Relaxed crystal structures

KBaNiO3 (P21/m), relaxed in r2SCAN+U:
{"group": "P2_1/m", "cell": {"a": 6.312, "b": 5.723, "c": 6.741, "beta": 117.68}, "sites": [["K", "2e", 0.4166, 0.25, 0.312], ["Ba", "2e", 0.1212, 0.25, 0.7162], ["Ni", "2e", 0.8136, 0.25, 0.0081], ["O", "2a", 0, 0, 0], ["O", "2e", 0.5377, 0.25, 0.7538], ["O", "2e", 0.8408, 0.25, 0.2925]]}

RbBaNiO3 (P21/m), relaxed in r2SCAN+U:
{"group": "P2_1/m", "cell": {"a": 6.398, "b": 5.766, "c": 6.799, "beta": 116.17}, "sites": [["Rb", "2e", 0.4197, 0.25, 0.3141], ["Ba", "2e", 0.1227, 0.25, 0.7198], ["Ni", "2e", 0.8224, 0.25, 0.0196], ["O", "2a", 0, 0, 0], ["O", "2e", 0.5433, 0.25, 0.787], ["O", "2e", 0.8648, 0.25, 0.3063]]}

CsBaNiO3 (P21/m), relaxed in r2SCAN+U:
{"group": "P2_1/m", "cell": {"a": 6.477, "b": 5.815, "c": 6.925, "beta": 114.94}, "sites": [["Cs", "2e", 0.427, 0.25, 0.3108], ["Ba", "2e", 0.122, 0.25, 0.7224], ["Ni", "2e", 0.8316, 0.25, 0.0318], ["O", "2a", 0, 0, 0], ["O", "2e", 0.547, 0.25, 0.8286], ["O", "2e", 0.8915, 0.25, 0.3174]]}

RbBaNiO3 (P21/m), relaxed in HSE06:
{"group": "P2_1/m", "cell": {"a": 6.443, "b": 5.78, "c": 6.786, "beta": 116.52}, "sites": [["Rb", "2e", 0.4253, 0.25, 0.3143], ["Ba", "2e", 0.1259, 0.25, 0.7199], ["Ni", "2e", 0.8256, 0.25, 0.0203], ["O", "2a", 0, 0, 0], ["O", "2e", 0.5445, 0.25, 0.7925], ["O", "2e", 0.8675, 0.25, 0.3068]]}

Rb2BaNi2O5 (Cmcm), relaxed in r2SCAN+U:
{"group": "Cmcm", "cell": {"a": 19.444, "b": 6.388, "c": 5.811}, "sites": [["Rb", "8g", 0.1911, 0.7505, 0.25], ["Ba", "4c", 0, 0.7405, 0.25], ["Ni", "8g", 0.0882, 0.1853, 0.25], ["O", "8e", 0.0817, 0, 0], ["O", "4c", 0, 0.3219, 0.25], ["O", "8g", 0.1643, 0.3276, 0.25]]}

RbBaNiO3 (Cmce), relaxed in r2SCAN+U:
{"group": "Cmce", "cell": {"a": 5.774, "b": 11.635, "c": 12.815}, "sites": [["Rb", "8f", 0, 0.0455, 0.1455], ["Ba", "8f", 0, 0.3529, 0.0826], ["Ni", "8f", 0, 0.2264, 0.3362], ["O", "8e", 0.25, 0.2668, 0.25], ["O", "8f", 0, 0.3233, 0.4484], ["O", "8f", 0, 0.0764, 0.3781]]}

RbBaNiO3 (C2/m), relaxed in r2SCAN+U:
{"group": "C2/m", "cell": {"a": 11.826, "b": 5.76, "c": 6.433, "beta": 93.31}, "sites": [["Rb", "4i", 0.4349, 0, 0.2363], ["Ba", "4i", 0.1417, 0, 0.3228], ["Ni", "4i", 0.2232, 0, 0.8211], ["O", "4e", 0.25, 0.25, 0], ["O", "4i", 0.3245, 0, 0.6164], ["O", "4i", 0.0773, 0, 0.715]]}
